Relaxed structures from a DFT study of these cases:
- tricarbonyl(trimethylenemethane)ruthenium adsorbed on a full inhibitor layer of ethanol (bound by EtOH → C2H5O* + ½ H2; 4.7 per nm²) on bare Cu(111)
- the reaction Ru(tmm)(CO)3 → Ru(tmm)(CO)2* + CO* (Ru(tmm)(CO)3 = tricarbonyl(trimethylenemethane)ruthenium) at a full inhibitor layer of ethanol (bound by EtOH → C2H5O* + ½ H2; 4.7 per nm²) on bare Cu(111)
- tricarbonyl(trimethylenemethane)ruthenium adsorbed on a full inhibitor layer of ethanol (bound by EtOH → C2H5O* + ½ H2; 4.7 per nm²), less one molecule per cell, on bare Cu(111)
- the reaction Ru(tmm)(CO)3 → Ru(tmm)(CO)2* + CO* (Ru(tmm)(CO)3 = tricarbonyl(trimethylenemethane)ruthenium) at a full inhibitor layer of ethanol (bound by EtOH → C2H5O* + ½ H2; 4.7 per nm²), less one molecule per cell, on bare Cu(111)

They can include metastable forms and reference structures, such as a clean host or a free molecule. Learned potentials proposed many of the starting structures, and made any amorphous part.

A slab (C21Cu108H41O10Ru), relaxed in r2SCAN+rVV10 with the first 54 atoms held:
181
Lattice="13.0813 0 0 -6.5407 11.3288 0 0 0 27.5" pbc="T T F"
Cu 2.907 0 6
Cu 7.267 0 6
Cu 11.628 0 6
Cu 0.727 1.259 6
Cu 5.087 1.259 6
Cu 9.448 1.259 6
Cu -1.454 2.518 6
Cu 2.907 2.518 6
Cu 7.267 2.518 6
Cu 0.727 3.776 6
Cu 5.087 3.776 6
Cu 9.448 3.776 6
Cu -1.454 5.035 6
Cu 2.907 5.035 6
Cu 7.267 5.035 6
Cu -3.634 6.294 6
Cu 0.727 6.294 6
Cu 5.087 6.294 6
Cu -1.454 7.553 6
Cu 2.907 7.553 6
Cu 7.267 7.553 6
Cu -3.634 8.811 6
Cu 0.727 8.811 6
Cu 5.087 8.811 6
Cu -5.814 10.07 6
Cu -1.453 10.07 6
Cu 2.907 10.07 6
Cu 1.454 0 8.055
Cu 5.814 0 8.055
Cu 10.174 0 8.055
Cu -0.727 1.259 8.055
Cu 3.634 1.259 8.055
Cu 7.994 1.259 8.055
Cu 1.454 2.518 8.055
Cu 5.814 2.518 8.055
Cu 10.174 2.518 8.055
Cu -0.727 3.776 8.055
Cu 3.634 3.776 8.055
Cu 7.994 3.776 8.055
Cu -2.907 5.035 8.055
Cu 1.454 5.035 8.055
Cu 5.814 5.035 8.055
Cu -0.727 6.294 8.055
Cu 3.634 6.294 8.055
Cu 7.994 6.294 8.055
Cu -2.907 7.553 8.055
Cu 1.454 7.553 8.055
Cu 5.814 7.553 8.055
Cu -5.087 8.811 8.055
Cu -0.727 8.811 8.055
Cu 3.634 8.811 8.055
Cu -2.907 10.07 8.055
Cu 1.454 10.07 8.055
Cu 5.814 10.07 8.055
Cu 10.894 1.239 10.131
Cu 2.186 1.258 10.069
Cu 6.545 1.261 10.136
Cu -0.021 2.525 10.101
Cu 4.353 2.516 10.126
Cu 8.699 2.499 10.102
Cu 6.51 3.744 10.131
Cu 2.174 3.759 10.131
Cu 10.872 3.763 10.093
Cu -0.028 5.017 10.08
Cu 4.339 5 10.121
Cu 8.718 5.022 10.105
Cu 2.194 6.287 10.098
Cu 6.549 6.269 10.077
Cu -0.007 7.542 10.1
Cu 8.717 7.537 10.079
Cu 4.351 7.557 10.106
Cu -2.164 8.804 10.09
Cu 2.152 8.79 10.114
Cu 6.54 8.784 10.115
Cu -4.378 10.069 10.088
Cu 0.004 10.083 10.128
Cu 4.35 10.054 10.114
Cu -2.158 11.31 10.096
Cu 2.179 11.282 10.099
Cu 6.526 11.306 10.065
Cu -2.191 6.298 10.161
Cu 0.724 1.248 12.03
Cu -3.621 8.839 12.04
Cu 11.623 0.012 12.144
Cu 9.435 1.176 12.101
Cu 5.058 1.253 12.149
Cu 0.677 3.737 12.131
Cu 9.398 3.748 12.124
Cu 7.231 4.986 12.109
Cu -1.493 5.062 12.147
Cu 0.696 6.297 12.051
Cu 5.093 6.285 12.053
Cu 7.252 7.521 12.131
Cu 0.718 8.807 12.129
Cu -5.735 10.074 12.123
Cu -3.62 11.321 12.087
Cu 7.296 0.037 12.198
Cu 2.875 2.462 12.208
Cu 7.217 2.538 12.245
Cu 11.615 2.463 12.151
Cu 5.033 3.776 12.233
Cu 2.925 5.052 12.168
Cu -3.644 6.312 12.171
Cu -1.491 7.522 12.203
Cu 2.928 7.516 12.165
Cu 5.127 8.758 12.154
Cu 2.912 10.005 12.163
Cu -1.471 10.123 12.174
O 1.381 5.066 13.521
O 5.943 10.198 13.537
O -2.028 3.756 13.564
O -0.706 8.852 13.562
O 8.211 6.72 13.68
O 2.705 8.702 13.738
C 8.214 0.819 13.981
H 9.302 1.048 14.026
C 7.872 3.268 14.118
H 8.953 3.388 14.103
C 2.321 2.304 14.159
O 4.947 4.005 14.193
H 5.54 5.939 14.389
H -4.544 8.654 14.374
C 7.444 1.955 14.475
H 1.514 11.21 14.515
H 12.132 1.222 14.641
Ru 4.234 2.075 14.627
O 1.234 2.205 14.59
H 7.348 4.103 14.567
H 4.52 8.203 14.617
H -0.172 5.745 14.668
C 0.92 5.699 14.721
H 3.823 5.673 14.701
H 1.286 6.733 14.72
C 8.607 7.611 14.721
C 3.603 8.77 14.844
C 3.799 0.289 14.886
C 4.823 5.242 14.863
H 0.79 9.149 14.924
C -0.297 9.243 14.879
C 6.297 10.549 14.88
H -5.712 10.768 14.914
C -1.952 3.691 14.985
H -3.423 7.433 14.963
H 3.902 9.809 14.97
H -0.545 10.301 15.003
H -2.052 5.823 15.239
O -3.113 10.58 15.23
H 10.584 2.8 15.327
H -0.906 3.551 15.27
C 12.059 0.418 15.375
C 6.346 1.757 15.397
H 9.48 5.015 15.42
H 11.003 0.191 15.532
H 6.121 9.679 15.522
C -2.535 4.927 15.629
H 6.696 7.58 15.701
H 6.371 0.777 15.866
H -0.658 7.388 15.926
C 7.748 7.423 15.949
C 1.344 5 15.996
C -0.934 8.44 15.986
H -2.019 8.524 15.967
H 6.339 2.544 16.145
H 0.92 4.003 16.081
H 2.428 4.909 16.055
H 2.774 7.213 16.121
C 3.023 8.272 16.154
H 12.477 0.786 16.316
C 5.134 5.175 16.345
H 7.857 6.413 16.349
C 3.768 2.302 16.432
H 2.131 8.83 16.444
H 6.125 4.753 16.52
H -2.389 4.9 16.713
H 8.031 8.137 16.728
H 5.12 6.183 16.766
H 4.403 4.583 16.895
H 1.009 5.59 16.854
H 3.77 8.413 16.942
H -0.585 8.823 16.95
O 3.368 2.265 17.509

A slab (C19Cu108H36O9Ru), relaxed in r2SCAN+rVV10 with the first 54 atoms held:
173
Lattice="13.0813 0 0 -6.5407 11.3288 0 0 0 27.5" pbc="T T F"
Cu 2.907 0 6
Cu 7.267 0 6
Cu 11.628 0 6
Cu 0.727 1.259 6
Cu 5.087 1.259 6
Cu 9.448 1.259 6
Cu -1.454 2.518 6
Cu 2.907 2.518 6
Cu 7.267 2.518 6
Cu 0.727 3.776 6
Cu 5.087 3.776 6
Cu 9.448 3.776 6
Cu -1.454 5.035 6
Cu 2.907 5.035 6
Cu 7.267 5.035 6
Cu -3.634 6.294 6
Cu 0.727 6.294 6
Cu 5.087 6.294 6
Cu -1.454 7.553 6
Cu 2.907 7.553 6
Cu 7.267 7.553 6
Cu -3.634 8.811 6
Cu 0.727 8.811 6
Cu 5.087 8.811 6
Cu -5.814 10.07 6
Cu -1.453 10.07 6
Cu 2.907 10.07 6
Cu 1.454 0 8.055
Cu 5.814 0 8.055
Cu 10.174 0 8.055
Cu -0.727 1.259 8.055
Cu 3.634 1.259 8.055
Cu 7.994 1.259 8.055
Cu 1.454 2.518 8.055
Cu 5.814 2.518 8.055
Cu 10.174 2.518 8.055
Cu -0.727 3.776 8.055
Cu 3.634 3.776 8.055
Cu 7.994 3.776 8.055
Cu -2.907 5.035 8.055
Cu 1.454 5.035 8.055
Cu 5.814 5.035 8.055
Cu -0.727 6.294 8.055
Cu 3.634 6.294 8.055
Cu 7.994 6.294 8.055
Cu -2.907 7.553 8.055
Cu 1.454 7.553 8.055
Cu 5.814 7.553 8.055
Cu -5.087 8.811 8.055
Cu -0.727 8.811 8.055
Cu 3.634 8.811 8.055
Cu -2.907 10.07 8.055
Cu 1.454 10.07 8.055
Cu 5.814 10.07 8.055
Cu 8.711 0.005 10.098
Cu 6.518 1.245 10.097
Cu 10.891 1.24 10.12
Cu 2.158 1.261 10.11
Cu 4.349 2.501 10.102
Cu 8.724 2.505 10.088
Cu 2.186 3.762 10.113
Cu 6.52 3.763 10.08
Cu 10.893 3.751 10.091
Cu 0.012 5.023 10.085
Cu 8.74 5.023 10.127
Cu -2.189 6.302 10.095
Cu 2.174 6.266 10.095
Cu 6.535 6.295 10.085
Cu -0.02 7.524 10.149
Cu 4.359 7.54 10.092
Cu 8.707 7.54 10.12
Cu -2.189 8.794 10.092
Cu 2.166 8.798 10.064
Cu 6.531 8.802 10.116
Cu -4.373 10.041 10.111
Cu -0.005 10.048 10.067
Cu 4.355 10.058 10.122
Cu -2.179 11.327 10.089
Cu 6.521 11.318 10.089
Cu -0.015 2.506 10.152
Cu 4.359 5.027 10.153
Cu -1.458 5.031 12.034
Cu 7.256 2.488 12.071
Cu 7.262 4.996 12.076
Cu 7.305 7.536 12.136
Cu 2.866 7.578 12.071
Cu 0.717 8.82 12.13
Cu 5.005 8.836 12.149
Cu -5.781 10.047 12.133
Cu 2.845 10.047 12.116
Cu -1.427 10.073 12.092
Cu -3.608 11.303 12.075
Cu 0.701 11.297 12.115
Cu 5.112 1.203 12.195
Cu 9.376 1.174 12.169
Cu 0.737 1.251 12.174
Cu -1.429 2.521 12.167
Cu 2.879 2.472 12.156
Cu 0.7 3.727 12.151
Cu 5.135 3.779 12.172
Cu 9.402 3.792 12.174
Cu 2.956 5.052 12.16
Cu 9.415 6.228 12.166
Cu 0.704 6.339 12.181
Cu 5.072 6.253 12.17
Cu -1.41 7.563 12.202
Cu -3.632 8.859 12.162
Cu 5.011 11.295 12.164
O 10.137 2.462 13.517
O 1.456 4.995 13.51
O -2.976 7.526 13.53
O 5.83 7.589 13.497
O 6.504 11.264 13.534
O 4.351 2.55 13.559
H 1.229 10.539 14.675
H 7.841 1.89 14.79
H -0.725 4.181 14.752
C 9.937 2.374 14.922
H 8.188 3.619 14.948
H 5.833 4.349 14.903
C 1.263 4.965 14.916
H -0.654 5.942 14.867
H 8.358 6.028 14.917
C -3.203 7.544 14.937
C 5.76 7.632 14.918
C -6.379 11.24 14.943
H 1.459 1.616 14.967
C 4.554 2.628 14.965
H 3.634 7.307 14.993
H 0.209 8.31 14.952
H 4.102 9.008 14.996
H 4.12 4.736 15.104
O -2.7 10.824 15.121
H 5.366 1.941 15.241
H -0.25 2.005 15.222
C -0.213 5.014 15.244
H -3.087 5.408 15.166
H -3.898 8.361 15.17
H -5.579 10.525 15.174
H 10.261 1.378 15.254
C 8.489 2.623 15.282
H 1.716 4.048 15.316
H 6.036 6.647 15.313
H 6.501 8.355 15.281
H 10.579 3.112 15.419
C 4.907 4.035 15.394
H 1.785 5.822 15.362
C 9.313 6.226 15.413
H -2.255 7.767 15.443
C 4.373 8.018 15.376
H 5.781 10.882 15.422
C 0.537 1.284 15.455
H 3.645 2.282 15.473
C 1.437 10.54 15.742
C -1.797 10.602 15.791
C 0.436 8.365 16.014
H 8.616 0.006 16.107
H -0.39 4.948 16.321
H 8.333 2.557 16.363
H 0.696 1.271 16.537
H 5.048 4.087 16.477
H 9.152 6.237 16.495
H 4.309 8.032 16.468
C 1.416 9.305 16.457
H 0.289 7.458 16.588
Ru -0.382 10.198 17.017
C 6.166 0.589 17.849
C 1.544 9.426 17.876
C -1.527 9.295 18.25
O 6.206 1.633 18.32
H 2.186 10.201 18.277
H 1.424 8.542 18.49
O -2.188 8.714 18.983

A slab (C19Cu108H36O9Ru), relaxed in r2SCAN+rVV10 with the first 54 atoms held:
173
Lattice="13.0813 0 0 -6.5407 11.3288 0 0 0 27.5" pbc="T T F"
Cu 2.907 0 6
Cu 7.267 0 6
Cu 11.628 0 6
Cu 0.727 1.259 6
Cu 5.087 1.259 6
Cu 9.448 1.259 6
Cu -1.454 2.518 6
Cu 2.907 2.518 6
Cu 7.267 2.518 6
Cu 0.727 3.776 6
Cu 5.087 3.776 6
Cu 9.448 3.776 6
Cu -1.454 5.035 6
Cu 2.907 5.035 6
Cu 7.267 5.035 6
Cu -3.634 6.294 6
Cu 0.727 6.294 6
Cu 5.087 6.294 6
Cu -1.454 7.553 6
Cu 2.907 7.553 6
Cu 7.267 7.553 6
Cu -3.634 8.811 6
Cu 0.727 8.811 6
Cu 5.087 8.811 6
Cu -5.814 10.07 6
Cu -1.453 10.07 6
Cu 2.907 10.07 6
Cu 1.454 0 8.055
Cu 5.814 0 8.055
Cu 10.174 0 8.055
Cu -0.727 1.259 8.055
Cu 3.634 1.259 8.055
Cu 7.994 1.259 8.055
Cu 1.454 2.518 8.055
Cu 5.814 2.518 8.055
Cu 10.174 2.518 8.055
Cu -0.727 3.776 8.055
Cu 3.634 3.776 8.055
Cu 7.994 3.776 8.055
Cu -2.907 5.035 8.055
Cu 1.454 5.035 8.055
Cu 5.814 5.035 8.055
Cu -0.727 6.294 8.055
Cu 3.634 6.294 8.055
Cu 7.994 6.294 8.055
Cu -2.907 7.553 8.055
Cu 1.454 7.553 8.055
Cu 5.814 7.553 8.055
Cu -5.087 8.811 8.055
Cu -0.727 8.811 8.055
Cu 3.634 8.811 8.055
Cu -2.907 10.07 8.055
Cu 1.454 10.07 8.055
Cu 5.814 10.07 8.055
Cu 8.711 0.004 10.098
Cu 6.518 1.245 10.097
Cu 10.892 1.24 10.12
Cu 2.158 1.26 10.11
Cu 4.349 2.5 10.102
Cu 8.724 2.504 10.088
Cu 2.186 3.761 10.113
Cu 6.52 3.762 10.08
Cu 10.893 3.751 10.091
Cu 0.012 5.023 10.086
Cu 8.74 5.023 10.127
Cu -2.189 6.302 10.095
Cu 2.174 6.266 10.095
Cu 6.535 6.294 10.084
Cu -0.02 7.523 10.149
Cu 4.359 7.539 10.093
Cu 8.707 7.54 10.12
Cu -2.189 8.793 10.093
Cu 2.166 8.797 10.064
Cu 6.531 8.801 10.116
Cu -4.373 10.041 10.111
Cu -0.005 10.047 10.067
Cu 4.355 10.057 10.122
Cu -2.179 11.326 10.089
Cu 6.521 11.318 10.089
Cu -0.015 2.506 10.153
Cu 4.359 5.026 10.153
Cu -1.457 5.031 12.034
Cu 7.256 2.487 12.071
Cu 7.263 4.995 12.076
Cu 7.306 7.536 12.135
Cu 2.867 7.578 12.072
Cu 0.717 8.82 12.129
Cu -5.781 10.047 12.132
Cu 2.845 10.046 12.116
Cu -1.427 10.073 12.093
Cu -3.607 11.302 12.075
Cu 0.701 11.298 12.114
Cu 5.112 1.203 12.196
Cu 9.376 1.174 12.168
Cu 0.738 1.251 12.175
Cu -1.428 2.52 12.168
Cu 2.879 2.472 12.155
Cu 0.701 3.727 12.152
Cu 5.136 3.778 12.172
Cu 9.402 3.79 12.174
Cu 2.957 5.051 12.16
Cu 9.416 6.227 12.165
Cu 0.704 6.339 12.183
Cu 5.072 6.252 12.17
Cu -1.409 7.563 12.205
Cu 5.005 8.835 12.15
Cu -3.632 8.859 12.164
Cu 5.011 11.294 12.165
O 10.138 2.459 13.517
O 1.459 4.994 13.51
O -2.975 7.524 13.531
O 5.833 7.588 13.496
O 6.505 11.264 13.534
O 4.351 2.549 13.559
H 1.193 10.501 14.634
H 7.844 1.883 14.797
H -0.705 4.154 14.76
C 9.942 2.369 14.922
H 5.841 4.339 14.905
C 1.275 4.956 14.917
H -0.652 5.915 14.882
H 8.363 6.019 14.922
C -3.196 7.535 14.939
C 5.767 7.623 14.918
C -6.369 11.226 14.941
H 1.45 1.616 14.969
C 4.554 2.623 14.965
H 8.192 3.612 14.952
H 3.642 7.293 14.995
H 0.175 8.281 14.96
H 4.107 8.995 15.006
H 4.13 4.734 15.104
H 5.362 1.932 15.24
H -3.08 5.396 15.152
H -3.89 8.35 15.18
H -5.562 10.514 15.158
O -2.712 10.82 15.156
H 10.267 1.372 15.252
H -0.259 1.982 15.254
C 8.494 2.617 15.286
H 1.738 4.042 15.31
C -0.2 4.99 15.252
H 6.046 6.636 15.306
H 6.508 8.345 15.283
H 10.584 3.107 15.418
C 4.913 4.029 15.395
H 1.791 5.816 15.364
C 9.323 6.213 15.41
H -2.246 7.754 15.442
C 4.38 8.004 15.381
H 5.797 10.855 15.422
C 0.539 1.267 15.465
H 3.643 2.282 15.472
C 1.427 10.515 15.696
C -1.798 10.596 15.811
C 0.426 8.347 16.016
H 2.078 11.311 16.034
H -0.371 4.919 16.331
H 8.341 2.551 16.367
C 1.419 9.288 16.426
H 0.714 1.242 16.544
H 5.054 4.08 16.478
H 9.172 6.216 16.494
H 4.318 8.012 16.472
H 0.287 7.448 16.603
Ru -0.363 10.196 17.015
C 6.21 0.595 17.83
C 1.579 9.427 17.84
H 2.232 10.206 18.216
O 6.261 1.641 18.295
C -1.486 9.311 18.282
H 1.47 8.552 18.468
O -2.134 8.745 19.038

A slab (C19Cu108H36O9Ru), relaxed in r2SCAN+rVV10 with the first 54 atoms held:
173
Lattice="13.0813 0 0 -6.5407 11.3288 0 0 0 27.5" pbc="T T F"
Cu 2.907 0 6
Cu 7.267 0 6
Cu 11.628 0 6
Cu 0.727 1.259 6
Cu 5.087 1.259 6
Cu 9.448 1.259 6
Cu -1.454 2.518 6
Cu 2.907 2.518 6
Cu 7.267 2.518 6
Cu 0.727 3.776 6
Cu 5.087 3.776 6
Cu 9.448 3.776 6
Cu -1.454 5.035 6
Cu 2.907 5.035 6
Cu 7.267 5.035 6
Cu -3.634 6.294 6
Cu 0.727 6.294 6
Cu 5.087 6.294 6
Cu -1.454 7.553 6
Cu 2.907 7.553 6
Cu 7.267 7.553 6
Cu -3.634 8.811 6
Cu 0.727 8.811 6
Cu 5.087 8.811 6
Cu -5.814 10.07 6
Cu -1.453 10.07 6
Cu 2.907 10.07 6
Cu 1.454 0 8.055
Cu 5.814 0 8.055
Cu 10.174 0 8.055
Cu -0.727 1.259 8.055
Cu 3.634 1.259 8.055
Cu 7.994 1.259 8.055
Cu 1.454 2.518 8.055
Cu 5.814 2.518 8.055
Cu 10.174 2.518 8.055
Cu -0.727 3.776 8.055
Cu 3.634 3.776 8.055
Cu 7.994 3.776 8.055
Cu -2.907 5.035 8.055
Cu 1.454 5.035 8.055
Cu 5.814 5.035 8.055
Cu -0.727 6.294 8.055
Cu 3.634 6.294 8.055
Cu 7.994 6.294 8.055
Cu -2.907 7.553 8.055
Cu 1.454 7.553 8.055
Cu 5.814 7.553 8.055
Cu -5.087 8.811 8.055
Cu -0.727 8.811 8.055
Cu 3.634 8.811 8.055
Cu -2.907 10.07 8.055
Cu 1.454 10.07 8.055
Cu 5.814 10.07 8.055
Cu 2.182 1.246 10.087
Cu 6.532 1.221 10.101
Cu -0.021 2.529 10.114
Cu 4.351 2.485 10.084
Cu 8.73 2.507 10.08
Cu 2.176 3.755 10.115
Cu 6.543 3.773 10.088
Cu 10.892 3.755 10.081
Cu -0.004 5.029 10.106
Cu 4.328 5.017 10.085
Cu 8.715 5.02 10.107
Cu -2.196 6.285 10.122
Cu 2.177 6.296 10.124
Cu 6.543 6.28 10.074
Cu -0.002 7.539 10.135
Cu 8.717 7.544 10.092
Cu 4.344 7.558 10.123
Cu -2.162 8.807 10.076
Cu 2.164 8.791 10.111
Cu 6.526 8.783 10.106
Cu -4.373 10.071 10.112
Cu 4.349 10.064 10.116
Cu -2.178 11.3 10.11
Cu 2.173 11.301 10.079
Cu 6.519 11.307 10.067
Cu 10.9 1.24 10.158
Cu 0.003 10.066 10.192
Cu 0.704 1.248 12.051
Cu 5.143 1.249 12.131
Cu 9.424 1.21 12.124
Cu 2.906 2.524 12.148
Cu 7.242 2.513 12.056
Cu 0.707 3.7 12.145
Cu 9.395 3.738 12.123
Cu 5.093 3.762 12.074
Cu -1.471 5.023 12.097
Cu -3.622 6.281 12.145
Cu 0.714 6.307 12.147
Cu 5.074 6.253 12.063
Cu -1.491 7.525 12.142
Cu 7.237 7.551 12.11
Cu -3.641 8.803 12.066
Cu 2.877 10.033 12.125
Cu -5.78 10.064 12.102
Cu -3.683 11.302 12.143
Cu 11.603 0.019 12.19
Cu 11.64 2.468 12.211
Cu 2.979 5.014 12.155
Cu 7.212 4.966 12.161
Cu 0.706 8.78 12.234
Cu 5.066 8.754 12.163
Cu -1.42 10.089 12.205
Cu 2.937 7.564 12.253
Cu 0.783 11.325 12.265
O 3.685 1.197 13.529
O 10.832 3.852 13.547
O 1.487 4.951 13.504
O 7.946 6.288 13.522
O 5.891 10.015 13.52
O -2.419 9.032 13.616
C 8.288 0.916 13.96
H 9.18 1.566 14.034
C 0.457 7.829 14.106
H 7.442 1.547 14.247
C 3.57 7.698 14.302
O -0.443 7.175 14.498
Ru 2.036 8.875 14.584
H 1.064 0.309 14.717
O 4.451 7.064 14.744
H -4.083 8.449 14.666
H 5.669 2.473 14.817
H 1.912 2.663 14.76
C -3.239 9.139 14.778
H -3.666 10.149 14.825
H 4.032 11.112 14.849
C 3.978 1.151 14.921
C -2.218 4.317 14.895
C 1.61 4.78 14.916
H 6.117 4.811 14.854
C 7.69 6.259 14.929
C 6.295 9.948 14.884
H 0.24 3.124 15.048
H 7.733 4.112 15.046
H -2.909 5.163 14.985
H 7.091 9.203 14.976
H -0.19 10.697 15.029
C 1.9 11.173 14.959
H 4.572 0.253 15.12
H -1.217 4.705 15.108
H 4.147 3.287 15.162
H 2.635 5.034 15.212
H 7.001 7.072 15.178
H 12.532 0.715 15.298
C 1.275 3.359 15.307
C 7.084 4.941 15.343
C 4.728 2.384 15.365
H 0.938 5.483 15.417
C 3.172 10.713 15.375
C -6.296 11.296 15.358
H 3.042 1.049 15.483
H 8.631 6.441 15.462
H 5.451 9.598 15.487
C 0.769 10.494 15.494
H 9.476 2.884 15.742
H 11.166 2.365 15.758
C 10.504 3.226 15.879
H -2.182 7.776 16.082
C -2.511 8.815 16.065
H -1.633 9.448 16.199
C 2.008 8.15 16.31
H 4.95 2.343 16.434
H 1.415 3.202 16.38
H 6.936 4.903 16.426
H 3.335 10.458 16.416
H -5.938 11.247 16.39
H 0.728 10.29 16.558
H 10.606 3.594 16.903
H -3.185 8.982 16.911
O 1.968 7.639 17.337

A slab (C19Cu108H36O9Ru), relaxed in r2SCAN+rVV10 with the first 54 atoms held:
173
Lattice="13.0813 0 0 -6.5407 11.3288 0 0 0 27.5" pbc="T T F"
Cu 2.907 0 6
Cu 7.267 0 6
Cu 11.628 0 6
Cu 0.727 1.259 6
Cu 5.087 1.259 6
Cu 9.448 1.259 6
Cu -1.454 2.518 6
Cu 2.907 2.518 6
Cu 7.267 2.518 6
Cu 0.727 3.776 6
Cu 5.087 3.776 6
Cu 9.448 3.776 6
Cu -1.454 5.035 6
Cu 2.907 5.035 6
Cu 7.267 5.035 6
Cu -3.634 6.294 6
Cu 0.727 6.294 6
Cu 5.087 6.294 6
Cu -1.454 7.553 6
Cu 2.907 7.553 6
Cu 7.267 7.553 6
Cu -3.634 8.811 6
Cu 0.727 8.811 6
Cu 5.087 8.811 6
Cu -5.814 10.07 6
Cu -1.453 10.07 6
Cu 2.907 10.07 6
Cu 1.454 0 8.055
Cu 5.814 0 8.055
Cu 10.174 0 8.055
Cu -0.727 1.259 8.055
Cu 3.634 1.259 8.055
Cu 7.994 1.259 8.055
Cu 1.454 2.518 8.055
Cu 5.814 2.518 8.055
Cu 10.174 2.518 8.055
Cu -0.727 3.776 8.055
Cu 3.634 3.776 8.055
Cu 7.994 3.776 8.055
Cu -2.907 5.035 8.055
Cu 1.454 5.035 8.055
Cu 5.814 5.035 8.055
Cu -0.727 6.294 8.055
Cu 3.634 6.294 8.055
Cu 7.994 6.294 8.055
Cu -2.907 7.553 8.055
Cu 1.454 7.553 8.055
Cu 5.814 7.553 8.055
Cu -5.087 8.811 8.055
Cu -0.727 8.811 8.055
Cu 3.634 8.811 8.055
Cu -2.907 10.07 8.055
Cu 1.454 10.07 8.055
Cu 5.814 10.07 8.055
Cu 6.529 1.23 10.124
Cu 10.913 1.241 10.114
Cu 2.18 1.25 10.084
Cu -0.017 2.533 10.106
Cu 4.348 2.485 10.079
Cu 8.715 2.514 10.088
Cu 2.184 3.779 10.14
Cu 6.552 3.761 10.111
Cu 10.891 3.762 10.083
Cu -0.012 5.031 10.101
Cu 4.32 5.017 10.08
Cu 8.711 5.02 10.114
Cu -2.199 6.285 10.12
Cu 6.523 6.273 10.081
Cu -0.004 7.534 10.123
Cu 8.714 7.544 10.082
Cu 4.341 7.57 10.109
Cu -2.164 8.81 10.073
Cu 2.175 8.779 10.117
Cu 6.521 8.788 10.113
Cu -4.373 10.072 10.11
Cu 4.356 10.066 10.09
Cu -2.173 11.302 10.119
Cu 2.151 11.305 10.084
Cu 6.528 11.304 10.068
Cu 2.179 6.295 10.151
Cu -0.004 10.07 10.183
Cu 9.459 1.219 12.045
Cu 0.709 1.255 12.047
Cu 5.121 1.25 12.132
Cu 2.892 2.545 12.143
Cu 7.286 2.458 12.139
Cu 0.687 3.702 12.129
Cu 9.408 3.722 12.137
Cu 5.095 3.753 12.055
Cu -1.475 5.04 12.116
Cu -3.625 6.288 12.143
Cu 5.065 6.269 12.07
Cu -1.487 7.527 12.131
Cu 7.231 7.546 12.091
Cu -3.644 8.792 12.054
Cu -5.76 10.072 12.115
Cu 2.922 10.057 12.086
Cu -3.67 11.314 12.142
Cu 11.614 0.033 12.153
Cu 11.626 2.477 12.189
Cu 7.215 4.949 12.174
Cu 0.681 6.312 12.159
Cu 0.711 8.773 12.169
Cu 5.056 8.766 12.183
Cu -1.423 10.06 12.22
Cu 2.964 5.038 12.279
Cu 7.283 0.004 12.359
Cu 2.9 7.613 12.374
O 3.647 1.263 13.535
O 1.319 4.954 13.534
O 7.925 6.297 13.515
O 5.887 10.054 13.48
O 10.805 3.928 13.574
C 3.896 6.385 13.617
O -2.503 9.066 13.637
C 7.235 1.188 14.114
H 7.611 2.23 14.125
H 9.977 0.795 14.295
Ru 1.755 9.627 14.345
H 6.186 1.198 14.395
C 0.435 8.288 14.433
H -4.31 8.715 14.568
C -3.383 9.277 14.74
H 6.15 4.776 14.799
H 9.87 5.247 14.845
O 4.036 6.21 14.768
O -0.328 7.51 14.838
H -3.671 10.335 14.779
H 0.87 0.384 14.868
H 1.526 2.665 14.86
H -0.163 3.147 14.851
C -2.445 4.465 14.888
C 1.218 4.786 14.95
C 7.525 6.405 14.886
C 6.013 10.091 14.896
C 9.402 0.197 15.001
C 3.765 1.347 14.95
H 5.268 2.89 15.011
H 3.615 3.494 14.991
H 6.741 7.168 14.963
C 7.996 0.363 15.061
H 12.271 0.886 15.052
H -1.513 4.95 15.193
H 6.737 9.329 15.207
C 13.002 0.13 15.347
H 4.447 0.557 15.294
C 0.813 3.372 15.284
H 0.487 5.499 15.332
H 5.047 9.829 15.332
H 2.79 1.137 15.405
C 4.261 2.707 15.384
H 7.767 4.317 15.36
H 2.182 5.039 15.403
C 6.999 5.091 15.406
H 8.384 6.745 15.477
H 9.338 2.883 15.574
C 2.789 8.767 15.61
C 10.25 3.395 15.884
H -0.307 10.789 15.918
C 0.777 10.782 15.924
H 3.39 11.282 15.915
H 11.036 2.645 15.982
H -2.552 7.777 16.05
C -2.783 8.843 16.059
H -1.859 9.38 16.274
H 0.051 0.17 16.432
H 0.766 3.218 16.366
H 6.66 5.192 16.441
H 4.28 2.786 16.474
O 3.346 8.286 16.498
H 10.075 3.841 16.867
H -3.496 9.042 16.866
H 1.227 10.521 16.875
